Relaxed surfaces of Ba2NiIrO6 (R-3m)

Miller indices refer to the conventional cell with roughly a = 5.7 Å, c = 28.5 Å. A slab's termination, or an adsorbate's site, needn't be the most stable one. Unless it was free, the lattice is the bulk crystal's, which may come from another functional.

A (10-11) slab (12 Ba, 6 Ir, 6 Ni and 36 O atoms, net moment 18 μB), relaxed in r2SCAN with the first 22 atoms held:
60
Lattice="5.722 0 0 -2.861 9.6974 0 0 0 29.8256" pbc="T T F"
Ni 0 0 12.16
Ba 2.861 6.092 12.783
O 0 6.308 12.887
O -1.401 8.702 13.187
O 1.401 8.702 13.187
O 0 1.426 13.624
Ba 2.861 1.533 13.571
O 1.31 3.847 14.08
O 4.412 3.847 14.08
Ir 0 7.802 14.164
Ni 0 5.271 14.601
Ir 0 2.74 15.039
O -1.31 6.694 15.123
O 1.31 6.694 15.123
Ba 2.861 9.008 15.631
O 0 9.115 15.578
O 1.401 1.839 16.015
O 4.321 1.839 16.015
O 0 4.234 16.315
Ba 2.861 4.45 16.419
Ni 2.861 0.844 17.043
Ba 0 6.936 17.666
O 2.861 5.322 8.114
Ba 0 5.36 8.116
O -1.481 7.737 8.335
O 1.481 7.737 8.335
O 2.861 0.545 8.825
Ba 0 0.567 8.756
O 1.536 2.993 9.2
O 4.186 2.993 9.2
Ir 2.861 6.931 9.265
Ni 2.861 4.393 9.719
Ir 2.861 1.883 10.105
O -1.543 5.763 10.266
O 1.543 5.763 10.266
Ba 0 8.187 10.734
O 2.861 8.28 10.673
O 1.452 1.021 11.128
O 4.27 1.021 11.128
O 2.861 3.493 11.362
Ba 0 3.587 11.553
O 2.861 7.065 17.806
O -1.449 9.506 18.098
O 1.449 9.506 18.098
Ba 0 2.372 18.317
O 2.861 2.174 18.66
O 1.532 4.631 19.003
O 4.19 4.631 19.003
Ir 2.861 8.566 19.072
Ni 2.861 6.064 19.512
Ir 2.861 3.551 20.047
O -1.505 7.475 19.997
O 1.505 7.475 19.997
Ba 2.861 0.098 20.399
O 0 0.192 20.497
Ba 0 5.358 21.061
O 1.553 2.633 21.185
O 4.169 2.633 21.185
O 2.861 5.094 21.186
Ni 0 1.812 21.316

A (0001) slab (16 Ba, 8 Ir, 8 Ni and 48 O atoms, net moment 24 μB), relaxed in r2SCAN:
80
Lattice="5.722 0 0 0 9.9107 0 0 0 34.9114" pbc="T T F"
Ni 0 9.906 8.642
O 1.504 0.906 8.858
O 4.218 0.906 8.858
O 0 8.153 8.951
O 2.861 3.268 9.074
Ba 0 3.408 9.187
O 1.386 5.789 9.18
O 4.336 5.789 9.18
Ba 2.861 8.14 9.3
Ir 2.861 1.695 10.024
Ir 0 6.578 10.127
O 2.861 0.142 11.293
O 1.538 2.386 11.32
O 4.184 2.386 11.32
O 0 5.091 11.426
O 1.315 7.411 11.405
O 4.407 7.411 11.405
Ba 2.861 4.95 11.481
Ba 0 9.907 11.856
Ni 2.861 1.638 12.618
Ni 0 6.63 12.697
Ba 0 3.35 13.78
Ba 2.861 8.21 13.793
O 2.861 3.123 13.916
O 1.555 0.874 13.969
O 4.167 0.874 13.969
O 1.309 5.865 14.016
O 4.413 5.865 14.016
O 0 8.142 14.036
Ir 2.861 1.64 15.217
Ir 0 6.615 15.269
Ba 2.861 4.959 16.184
Ba 0 9.908 16.209
O 2.861 0.048 16.312
O 1.462 2.467 16.258
O 4.26 2.467 16.258
O 0 4.989 16.305
O 1.4 7.422 16.33
O 4.322 7.422 16.33
Ni 0 3.301 17.44
Ni 2.861 8.262 17.472
O 0 1.604 18.6
O 1.461 4.14 18.581
O 4.261 4.14 18.581
O 2.861 6.573 18.607
Ba 2.861 1.655 18.703
Ba 0 6.603 18.727
O 1.399 9.096 18.654
O 4.323 9.096 18.654
Ir 2.861 4.947 19.643
Ir 0 0.011 19.694
O 1.306 0.778 20.942
O 4.416 0.778 20.942
O 2.861 3.42 20.875
O 1.552 5.698 20.895
O 4.17 5.698 20.895
O 0 8.439 20.995
Ba 0 3.352 21.119
Ba 2.861 8.213 21.132
Ni 2.861 4.933 22.214
Ni 0 0.014 22.294
Ba 2.861 1.655 23.056
Ba 0 6.613 23.43
O 1.546 4.151 23.506
O 4.176 4.151 23.506
O 2.861 6.471 23.485
O 0 1.51 23.619
O 1.323 9.177 23.591
O 4.399 9.177 23.591
Ir 2.861 4.984 24.784
Ir 0 9.867 24.887
Ba 0 3.423 25.611
O 1.475 5.773 25.731
O 4.247 5.773 25.731
Ba 2.861 8.155 25.724
O 0 8.295 25.837
O 2.861 3.409 25.96
O 1.357 0.745 26.053
O 4.365 0.745 26.053
Ni 2.861 1.656 26.27

A (10-14) slab (12 Ba, 6 Ir, 6 Ni and 36 O atoms, net moment 18 μB), relaxed in r2SCAN:
60
Lattice="5.722 0 0 0 11.6175 0 0 0 29.4024" pbc="T T F"
O 1.433 5.492 8.109
O 4.289 5.492 8.109
Ba 0 3.2 8.746
O 2.861 3.235 8.787
Ir 2.861 5.167 9.209
Ba 0 6.68 10.084
O 2.861 6.934 10.073
Ni 2.861 2.97 10.62
O 1.533 4.438 10.621
O 4.189 4.438 10.621
O 1.541 1.461 10.698
O 4.181 1.461 10.698
Ni 2.861 8.622 11.042
O 2.861 10.587 11.337
Ba 0 10.856 11.365
O 1.246 8.417 11.856
O 4.476 8.417 11.856
Ir 2.861 0.801 11.975
O 2.861 2.725 12.51
Ba 0 2.966 12.606
Ba 2.861 5.626 12.803
O 0 6.039 12.81
O 1.461 0.42 13.303
O 4.261 0.42 13.303
Ir 0 7.964 13.294
O 0 9.731 14.025
Ba 2.861 9.685 14.173
O 1.311 7.308 14.637
O 4.411 7.308 14.637
Ni 0 0 14.701
Ni 0 5.809 14.701
O 1.311 4.309 14.766
O 4.411 4.309 14.766
Ba 2.861 1.933 15.229
O 0 1.887 15.378
Ir 0 3.653 16.109
O 1.461 11.198 16.1
O 4.261 11.198 16.1
O 0 5.579 16.593
Ba 2.861 5.991 16.599
Ba 0 8.652 16.796
O 2.861 8.893 16.893
Ir 2.861 10.816 17.428
O 1.246 3.201 17.546
O 4.476 3.201 17.546
Ba 0 0.762 18.037
O 2.861 1.03 18.065
Ni 2.861 2.995 18.36
O 1.541 10.156 18.705
O 4.181 10.156 18.705
O 1.533 7.179 18.781
O 4.189 7.179 18.781
Ni 2.861 8.647 18.782
O 2.861 4.683 19.329
Ba 0 4.938 19.318
Ir 2.861 6.45 20.193
O 2.861 8.383 20.615
Ba 0 8.417 20.656
O 1.433 6.126 21.293
O 4.289 6.126 21.293

A (01-12) slab (12 Ba, 6 Ir, 6 Ni and 36 O atoms, net moment 18 μB), relaxed in r2SCAN:
60
Lattice="5.722 0 0 0 10.1107 0 0 0 30.5914" pbc="T T F"
O 2.861 8.974 7.95
Ba 0 9.227 8.174
O 1.51 0.789 9.461
O 4.212 0.789 9.461
Ba 0 3.345 9.642
O 2.861 3.539 9.591
Ir 2.861 9.47 9.744
O 1.378 8.265 10.202
O 4.344 8.265 10.202
Ni 2.861 1.822 10.552
Ni 0 6.923 10.798
O 1.397 5.5 10.949
O 4.325 5.5 10.949
Ir 2.861 4.311 11.351
O 2.861 0.107 11.596
O 1.542 2.857 11.723
O 4.18 2.857 11.723
Ba 0 0.209 11.861
Ba 2.861 7.547 12.559
O 0 7.37 12.665
O 2.861 4.811 13.237
Ba 0 4.605 13.314
Ba 2.861 1.812 14.046
O 0 1.916 14.248
O 1.311 9.296 14.179
O 4.411 9.296 14.179
Ir 0 7.876 14.524
O 1.408 6.629 14.949
O 4.314 6.629 14.949
Ni 0 0.198 15.296
Ni 2.861 5.253 15.296
O 1.408 3.878 15.643
O 4.314 3.878 15.643
Ir 0 2.63 16.068
O 0 8.591 16.343
O 1.311 1.21 16.412
O 4.411 1.21 16.412
Ba 2.861 8.695 16.545
Ba 0 5.902 17.277
O 2.861 5.695 17.354
O 0 3.137 17.927
Ba 2.861 2.96 18.032
Ba 0 0.187 18.73
O 1.542 7.65 18.868
O 4.18 7.65 18.868
O 2.861 0.289 18.995
Ir 2.861 6.196 19.241
O 1.397 5.006 19.642
O 4.325 5.006 19.642
Ni 0 3.583 19.794
Ni 2.861 8.685 20.039
O 1.378 2.241 20.39
O 4.344 2.241 20.39
Ir 2.861 1.037 20.847
Ba 0 7.161 20.95
O 2.861 6.968 21.001
O 1.51 9.718 21.131
O 4.212 9.718 21.131
Ba 0 1.279 22.417
O 2.861 1.533 22.642

A (10-10) slab (28 Ba, 14 Ir, 14 Ni and 84 O atoms, net moment 42 μB), relaxed in r2SCAN with the first 52 atoms held:
140
Lattice="5.722 0 0 0 28.6671 0 0 0 29.0143" pbc="T T F"
O 0 3.464 12.716
O 0 8.4 12.821
Ni 2.861 0 12.855
Ba 2.861 3.659 12.855
Ba 2.861 8.285 12.855
Ir 2.861 11.765 12.855
Ni 2.861 14.334 12.855
Ir 2.861 16.902 12.855
O 0 20.267 12.89
Ba 2.861 20.382 12.855
Ba 2.861 25.008 12.855
O 0 25.203 12.995
O 1.551 15.648 13.612
O 4.171 15.648 13.612
O 1.46 10.711 13.664
O 4.262 10.711 13.664
O 1.401 27.511 13.698
O 4.321 27.511 13.698
O 1.31 22.575 13.751
O 4.412 22.575 13.751
O 2.861 13.02 14.368
O 2.861 1.156 14.541
Ba 0 1.271 14.507
Ba 0 5.897 14.507
Ni 0 9.556 14.507
Ba 0 13.215 14.507
Ba 0 17.841 14.507
O 2.861 17.956 14.473
Ir 0 21.321 14.507
Ni 0 23.889 14.507
Ir 0 26.458 14.507
O 2.861 6.092 14.647
O 1.401 20.267 15.316
O 4.321 20.267 15.316
O 1.31 25.203 15.263
O 4.412 25.203 15.263
O 1.551 3.464 15.403
O 4.171 3.464 15.403
O 1.46 8.4 15.35
O 4.262 8.4 15.35
O 0 22.575 16.02
O 0 27.511 16.125
Ir 2.861 2.209 16.159
Ni 2.861 4.778 16.159
Ir 2.861 7.347 16.159
O 0 10.711 16.193
Ba 2.861 10.826 16.159
Ba 2.861 15.452 16.159
Ni 2.861 19.111 16.159
Ba 2.861 22.77 16.159
Ba 2.861 27.396 16.159
O 0 15.648 16.298
O 2.861 20.157 7.961
Ba 0 20.46 8.105
O 2.861 25.04 8.076
Ba 0 24.835 8.156
O 1.532 27.459 8.505
O 4.19 27.459 8.505
Ni 0 28.357 8.512
O 1.509 22.47 8.799
O 4.213 22.47 8.799
O 0 1.199 9.516
Ir 2.861 21.181 9.511
Ni 2.861 23.774 9.533
Ir 2.861 26.372 9.462
Ba 2.861 1.219 9.675
O 0 6.077 9.709
Ba 2.861 5.705 9.78
Ni 2.861 9.289 10.056
O 1.287 8.513 10.187
O 4.435 8.513 10.187
O 1.38 20.189 10.319
O 4.342 20.189 10.319
O 1.531 25.135 10.298
O 4.191 25.135 10.298
O 1.356 3.477 10.465
O 4.366 3.477 10.465
O 2.861 22.51 11.022
Ir 0 7.364 11.132
O 2.861 27.517 11.05
Ir 0 2.241 11.181
Ni 0 4.785 11.187
O 2.861 10.712 11.221
Ba 0 10.829 11.341
Ba 0 22.718 11.254
Ba 0 27.33 11.341
O 2.861 15.644 11.393
Ni 0 19.15 11.353
Ba 0 15.434 11.459
O 1.413 1.131 11.95
O 4.309 1.131 11.95
O 1.333 6.097 11.927
O 4.389 6.097 11.927
O 1.519 13.007 12.128
O 4.203 13.007 12.128
O 1.4 17.916 12.086
O 4.322 17.916 12.086
O 1.402 1.197 16.927
O 4.32 1.197 16.927
O 1.512 6.088 16.875
O 4.209 6.088 16.875
O 1.317 13.153 17.006
O 4.405 13.153 17.006
O 1.413 18.008 17.047
O 4.309 18.008 17.047
O 2.861 3.491 17.61
Ba 0 3.739 17.556
Ba 0 8.403 17.723
O 2.861 8.409 17.684
Ni 0 28.648 17.658
Ir 0 11.825 17.797
Ni 0 14.423 17.768
Ba 0 20.399 17.824
O 2.861 20.381 17.85
Ba 0 25.042 17.784
Ir 0 16.961 17.87
O 2.861 25.296 18.04
O 1.324 15.699 18.54
O 4.398 15.699 18.54
O 1.382 10.888 18.588
O 4.34 10.888 18.588
O 1.544 22.804 18.686
O 4.178 22.804 18.686
O 1.387 27.643 18.712
O 4.335 27.643 18.712
O 0 13.233 19.189
Ba 2.861 13.171 19.206
O 0 18.036 19.384
Ba 2.861 18.066 19.413
Ir 2.861 21.48 19.463
Ni 2.861 24.087 19.484
Ir 2.861 26.677 19.538
O 1.483 20.515 20.239
O 4.239 20.515 20.239
O 1.531 25.377 20.237
O 4.191 25.377 20.237
Ba 0 22.755 20.87
O 2.861 22.861 20.883
Ba 0 27.349 20.939
O 2.861 27.71 21.08

A (10-11) slab (24 Ba, 12 Ir, 12 Ni and 72 O atoms, net moment 36 μB), relaxed in r2SCAN:
120
Lattice="10.1107 0 0 3.2383 10.9762 0 0 0 30.4488" pbc="T T F"
Ni 9.981 0.062 8.514
O 9.773 1.833 8.639
O 7.684 3.733 8.61
Ba 6.527 1.046 8.729
Ba 8.416 6.465 8.729
O 9.149 9.211 8.686
O 11.778 10.007 8.66
O 10.344 4.457 8.935
O 11.203 7.278 8.878
O 4.587 10.411 9.348
Ba 2.305 2.441 9.406
Ba 3.858 7.666 9.42
O 3.061 5.066 9.496
O 4.032 0.205 9.798
O 4.97 3.077 9.835
Ir 9.166 3.31 9.779
O 6.671 8.593 9.847
Ir 10.724 8.79 9.796
O 5.761 5.664 9.86
Ni 6.733 3.971 10.286
Ni 8.301 9.464 10.321
O 7.742 2.261 10.735
Ir 5.908 10.175 10.743
Ir 4.343 4.673 10.791
O 9.936 10.368 10.811
O 8.467 4.83 10.859
O 9.338 7.822 10.875
O 10.449 2.878 11.205
O 12.144 8.502 11.176
Ba 11.149 5.688 11.326
Ba 9.438 0.206 11.502
O 2.134 0.791 11.714
O 3.073 3.567 11.791
O 3.882 6.291 11.796
O 4.73 9.04 11.772
O 5.822 4.216 12.047
O 7.405 9.791 11.987
Ba 5.069 1.499 12.204
Ba 6.695 6.945 12.206
Ni 1.627 2.499 12.763
Ni 3.266 7.999 12.775
Ba 8.285 3.542 13.349
Ba 9.898 9.001 13.382
O 7.667 0.725 13.511
O 9.269 6.214 13.498
O 11.96 6.904 13.748
O 10.354 1.41 13.797
O 11.191 4.198 13.757
O 12.83 9.695 13.798
Ba 3.908 4.817 14.191
Ba 5.527 10.283 14.208
O 2.963 2.076 14.26
O 4.577 7.586 14.315
O 4.938 0.153 14.704
O 5.664 2.669 14.71
O 6.548 5.647 14.732
Ir 10.724 5.793 14.741
O 7.277 8.167 14.726
Ir 9.109 0.31 14.793
Ni 6.674 1.014 15.224
Ni 8.294 6.502 15.224
Ir 4.24 1.717 15.656
O 8.411 1.874 15.745
O 9.31 4.837 15.722
Ir 5.863 7.21 15.708
O 10.04 7.357 15.717
O 10.923 10.335 15.738
O 1.899 5.418 16.134
Ba 0.95 2.721 16.241
O 3.513 10.927 16.189
Ba 2.568 8.186 16.258
O 2.995 0.618 16.651
O 3.757 3.309 16.651
O 4.627 6.1 16.701
O 5.396 8.806 16.692
O 5.682 1.303 16.938
O 7.318 6.79 16.951
Ba 6.689 4.003 17.067
Ba 8.302 9.462 17.1
Ni 3.21 5.005 17.674
Ni 4.849 10.504 17.686
Ba 8.28 0.528 18.245
Ba 9.892 6.058 18.243
O 10.765 8.787 18.402
O 9.182 3.213 18.462
O 1.104 1.237 18.735
O 1.747 3.963 18.677
O 2.594 6.713 18.653
O 3.403 9.437 18.658
Ba 3.911 1.822 18.947
Ba 5.438 7.316 19.123
O 6.138 10.126 19.244
O 4.443 4.502 19.273
O 6.651 2.635 19.638
O 7.249 5.182 19.574
O 8.12 8.173 19.59
Ir 10.679 2.829 19.706
Ir 12.244 8.331 19.658
O 8.845 10.743 19.714
Ni 8.286 3.54 20.128
Ni 9.854 9.032 20.163
O 9.916 4.411 20.602
O 10.827 7.339 20.589
O 11.617 9.927 20.614
O 9.317 1.822 20.651
Ir 5.863 4.214 20.652
Ir 7.421 9.693 20.67
Ba 2.618 5.338 21.029
O 3.415 7.938 20.953
Ba 4.171 10.563 21.043
O 1.889 2.593 21.101
O 6.243 8.546 21.514
O 5.384 5.726 21.571
Ba 6.822 0.982 21.72
Ba 8.171 6.538 21.72
O 3.576 0.195 21.81
O 4.809 2.997 21.789
O 7.438 3.792 21.763
O 8.904 9.271 21.838
Ni 3.368 1.966 21.935
